Relaxed crystal structures

MgBeTe2 (I-42d), relaxed in PBE0:
{"group": "I-42d", "cell": {"a": 6.137, "c": 11.679}, "sites": [["Mg", "4a", 0, 0, 0], ["Be", "4b", 0, 0, 0.5], ["Te", "8d", 0.2954, 0.25, 0.125]]}

CdBe4Te5 (I-4m2), relaxed in r2SCAN+rVV10:
{"group": "I-4m2", "cell": {"a": 4.074, "c": 29.612}, "sites": [["Cd", "2a", 0, 0, 0], ["Be", "4e", 0, 0, 0.2033], ["Be", "4e", 0, 0, 0.3905], ["Te", "2c", 0, 0.5, 0.25], ["Te", "4f", 0, 0.5, 0.0637], ["Te", "4f", 0, 0.5, 0.6565]]}

CdBe4Te5 (I-4), relaxed in r2SCAN+rVV10:
{"group": "I-4", "cell": {"a": 9.157, "c": 5.831}, "sites": [["Cd", "2a", 0, 0, 0], ["Be", "8g", 0.4006, 0.8065, 1.0019], ["Te", "2c", 0, 0.5, 0.25], ["Te", "8g", 0.2179, 0.8888, 0.2814]]}

Cd2BeTe3 (Cmc21), relaxed in r2SCAN+rVV10:
{"group": "Cmc2_1", "cell": {"a": 13.143, "b": 7.606, "c": 7.171}, "sites": [["Cd", "8b", 0.1603, 0.1705, 0], ["Be", "4a", 0, 0.3458, 0.4961], ["Te", "4a", 0, 0.3669, 0.8417], ["Te", "8b", 0.1505, 0.1857, 0.3922]]}
